Relaxed structures: P213 CoSi(100) on P4/nmm LaSF(001)

4 cells of CoSi(100) on 5 of LaSF(001), with [001] along [120]; the film is strained by +3.2% and +3.2% in the plane and −1.9% along its normal. The learned potential PET-MAD placed the film on the substrate, for up to three pairs of terminations. DFT then relaxed up to 6 Å on each side of the interface, with the rest of the substrate held and the rest of the film rigid, and the same atoms of each slab alone.

The interface (48 Co, 30 F, 30 La, 30 S and 48 Si atoms), relaxed in r2SCAN+rVV10:
186
Lattice="4.0386 8.0772 0 -8.0772 4.0386 0 0 0 46.08" pbc="T T F"
S -6.056 4.04 6.897
S -2.017 4.04 6.897
S -6.056 8.078 6.897
S -2.017 8.078 6.897
S 2.022 8.078 6.897
La 0.004 2.014 7.792
La -4.034 6.053 7.792
La 0.004 6.053 7.792
La -4.034 10.092 7.792
La 0.004 10.092 7.792
F -2.017 2.016 9.408
F -4.033 4.034 9.41
F 0.006 4.034 9.41
F -6.055 6.054 9.408
F -2.017 6.054 9.408
F 2.022 6.054 9.408
F -4.033 8.072 9.41
F 0.006 8.072 9.41
F -2.017 10.093 9.408
F -4.033 12.111 9.41
La -6.056 4.037 11.014
La -2.017 4.037 11.014
La -6.056 8.076 11.014
La -2.017 8.076 11.014
La 2.022 8.076 11.014
S -4.039 2.019 11.837
S 0 2.019 11.837
S -4.039 6.058 11.837
S 0 6.058 11.837
S -4.039 10.097 11.837
S -6.058 4.039 13.943
S -2.019 4.039 13.943
S 2.019 4.039 13.943
S -2.019 8.077 13.943
S 2.019 8.077 13.943
La -4.039 2.019 14.765
La 0 2.019 14.765
La -4.039 6.058 14.765
La 0 6.058 14.765
La -4.039 10.097 14.765
F 0 0 16.356
F -2.019 2.019 16.356
F -4.039 4.039 16.356
F 0 4.039 16.356
F -6.058 6.058 16.356
F -2.019 6.058 16.356
F 2.019 6.058 16.356
F -4.039 8.077 16.356
F 0 8.077 16.356
F -2.019 10.096 16.356
La -6.058 4.039 17.948
La -2.019 4.039 17.948
La 2.019 4.039 17.948
La -2.019 8.077 17.948
La 2.019 8.077 17.948
S -4.039 2.019 18.77
S 0 2.019 18.77
S -4.039 6.058 18.77
S 0 6.058 18.77
S -4.039 10.097 18.77
S -6.058 4.039 20.875
S -2.019 4.039 20.875
S 2.019 4.039 20.875
S -2.019 8.077 20.875
S 2.019 8.077 20.875
La -4.039 2.033 21.686
La -0.015 2.025 21.7
La -4.021 6.065 21.688
La 0.016 6.052 21.699
La -4.058 10.087 21.698
F -4.03 8.053 23.233
F -2.024 10.109 23.239
F -2.082 2.045 23.317
F -4.011 4.115 23.306
F -1.926 6.042 23.299
F 1.988 6.041 23.286
F -6.058 6.064 23.326
F 0.022 8.104 23.338
F 3.996 8.061 23.269
F -0.002 4.013 23.358
La -6.08 4.048 24.804
La -2.006 8.095 24.839
La -6.022 8.03 24.942
La 2.014 8.104 24.922
La -2.01 4.055 24.961
S -4.044 10.025 25.615
S -0.084 1.908 25.703
S -4.201 2.176 25.727
S -3.854 6.199 25.735
S 0.143 6.039 25.782
Co -0.911 1.202 27.708
Co -4.881 3.032 27.745
Co -3.005 7.075 27.721
Co 1.098 5.135 27.771
Si -0.651 6.88 27.831
Si -4.605 8.993 27.761
Si -2.537 2.869 27.944
Si -6.492 4.849 27.879
Si 2.221 7.168 28.427
Si -1.88 9.101 28.422
Si 0.208 3.105 28.476
Si -3.866 5.054 28.487
Co -1.504 4.862 28.649
Co -5.557 6.915 28.61
Co 0.529 8.888 28.635
Co -3.508 10.984 28.645
Co 0.362 6.503 29.837
Co -3.695 8.495 29.825
Si -0.087 0.665 29.881
Co -1.616 2.423 29.915
Si -4.123 2.629 29.921
Co -5.641 4.417 29.899
Si 1.911 4.709 29.882
Si -2.159 6.694 29.891
Si -0.701 4.419 30.711
Si -4.757 6.441 30.689
Co 2.96 6.62 30.741
Si 1.311 8.436 30.708
Co -1.085 8.609 30.725
Si -2.736 10.457 30.694
Co 0.95 2.579 30.759
Co -3.09 4.58 30.762
Co -0.903 0.979 32
Co -4.95 2.989 32.003
Si -6.517 4.79 32.041
Co 1.11 5.035 31.995
Si -0.463 6.813 32.037
Co -2.939 7.053 31.992
Si -4.501 8.837 32.03
Si -2.477 2.77 32.055
Si 0.181 3.042 32.846
Si -3.857 5.062 32.846
Si 2.201 7.081 32.846
Si -1.838 9.1 32.846
Co -1.485 4.877 32.89
Co -5.524 6.896 32.89
Co 0.534 8.915 32.89
Co -3.504 10.935 32.89
Co -1.642 2.428 34.129
Co -5.68 4.447 34.129
Co 0.378 6.466 34.129
Co -3.661 8.485 34.129
Si -0.078 0.644 34.174
Si -4.116 2.663 34.174
Si 1.942 4.682 34.174
Si -2.097 6.701 34.174
Co 0.952 2.562 35.023
Si -0.715 4.405 34.979
Co -3.086 4.581 35.023
Si -4.754 6.425 34.979
Co 2.971 6.601 35.023
Si 1.304 8.444 34.979
Co -1.067 8.62 35.023
Si -2.734 10.463 34.979
Co -0.921 0.967 36.243
Co -4.96 2.986 36.243
Co 1.098 5.005 36.243
Co -2.941 7.025 36.243
Si -2.493 2.769 36.323
Si -6.531 4.788 36.323
Si -0.473 6.807 36.323
Si -4.512 8.827 36.323
Si 0.168 3.029 37.111
Co -1.469 4.877 37.11
Si -3.871 5.049 37.111
Co -5.508 6.897 37.11
Si 2.187 7.068 37.111
Co 0.55 8.916 37.11
Si -1.851 9.087 37.111
Co -3.489 10.935 37.11
Co -1.665 2.39 38.373
Co -5.704 4.409 38.373
Co 0.354 6.428 38.373
Co -3.684 8.448 38.373
Si -0.079 0.627 38.59
Si -4.117 2.647 38.59
Si 1.941 4.666 38.59
Si -2.098 6.685 38.59
Co 0.981 2.621 39.135
Co -3.058 4.64 39.135
Co 3 6.659 39.135
Co -1.039 8.679 39.135
Si -0.65 4.332 39.197
Si -4.688 6.351 39.197
Si 1.369 8.37 39.197
Si -2.669 10.389 39.197

The strained slab of P213 CoSi(100) alone (48 Co and 48 Si atoms), relaxed in r2SCAN+rVV10:
96
Lattice="4.0386 8.0772 0 -8.0772 4.0386 0 0 0 25.6" pbc="T T F"
Si -2.598 2.821 7.142
Si -6.637 4.84 7.142
Si -0.579 6.86 7.142
Si -4.618 8.879 7.142
Co -0.91 1.063 7.178
Co -4.949 3.082 7.178
Co 1.109 5.101 7.178
Co -2.93 7.121 7.178
Si 0.163 3.064 7.701
Si -3.875 5.083 7.701
Si 2.183 7.102 7.701
Si -1.856 9.122 7.701
Co -1.511 4.858 7.901
Co -5.55 6.877 7.901
Co 0.508 8.897 7.901
Co -3.53 10.916 7.901
Si -0.078 0.651 9.209
Co -1.657 2.468 9.182
Si -4.117 2.67 9.209
Co -5.696 4.487 9.182
Si 1.941 4.69 9.209
Co 0.362 6.506 9.182
Si -2.097 6.709 9.209
Co -3.677 8.525 9.182
Co 0.954 2.588 10.032
Si -0.701 4.427 9.979
Co -3.085 4.608 10.032
Si -4.739 6.446 9.979
Co 2.973 6.627 10.032
Si 1.319 8.465 9.979
Co -1.066 8.646 10.032
Si -2.72 10.485 9.979
Co -0.908 1.003 11.291
Si -2.477 2.796 11.339
Co -4.946 3.022 11.291
Si -6.516 4.815 11.339
Co 1.112 5.041 11.291
Si -0.458 6.835 11.339
Co -2.927 7.061 11.291
Si -4.496 8.854 11.339
Si 0.184 3.062 12.137
Si -3.854 5.081 12.137
Si 2.204 7.101 12.137
Si -1.835 9.12 12.137
Co -1.482 4.896 12.182
Co -5.521 6.916 12.182
Co 0.537 8.935 12.182
Co -3.501 10.954 12.182
Co -1.639 2.447 13.42
Co -5.677 4.466 13.42
Co 0.381 6.486 13.42
Co -3.658 8.505 13.42
Si -0.075 0.663 13.465
Si -4.114 2.682 13.465
Si 1.944 4.702 13.465
Si -2.094 6.721 13.465
Co 0.955 2.582 14.315
Si -0.712 4.425 14.271
Co -3.084 4.601 14.315
Si -4.751 6.444 14.271
Co 2.974 6.62 14.315
Si 1.307 8.463 14.271
Co -1.064 8.639 14.315
Si -2.732 10.483 14.271
Co -0.918 0.986 15.535
Co -4.957 3.006 15.535
Co 1.101 5.025 15.535
Co -2.938 7.044 15.535
Si -2.49 2.788 15.615
Si -6.528 4.808 15.615
Si -0.47 6.827 15.615
Si -4.509 8.846 15.615
Si 0.171 3.049 16.402
Co -1.466 4.897 16.401
Si -3.868 5.068 16.402
Co -5.505 6.916 16.401
Si 2.19 7.088 16.402
Co 0.553 8.935 16.401
Si -1.849 9.107 16.402
Co -3.486 10.955 16.401
Co -1.662 2.409 17.665
Co -5.701 4.429 17.665
Co 0.357 6.448 17.665
Co -3.681 8.467 17.665
Si -0.076 0.647 17.882
Si -4.114 2.666 17.882
Si 1.944 4.685 17.882
Si -2.095 6.705 17.882
Co 0.984 2.64 18.426
Co -3.055 4.659 18.426
Co 3.003 6.679 18.426
Co -1.036 8.698 18.426
Si -0.647 4.351 18.489
Si -4.686 6.37 18.489
Si 1.372 8.39 18.489
Si -2.666 10.409 18.489
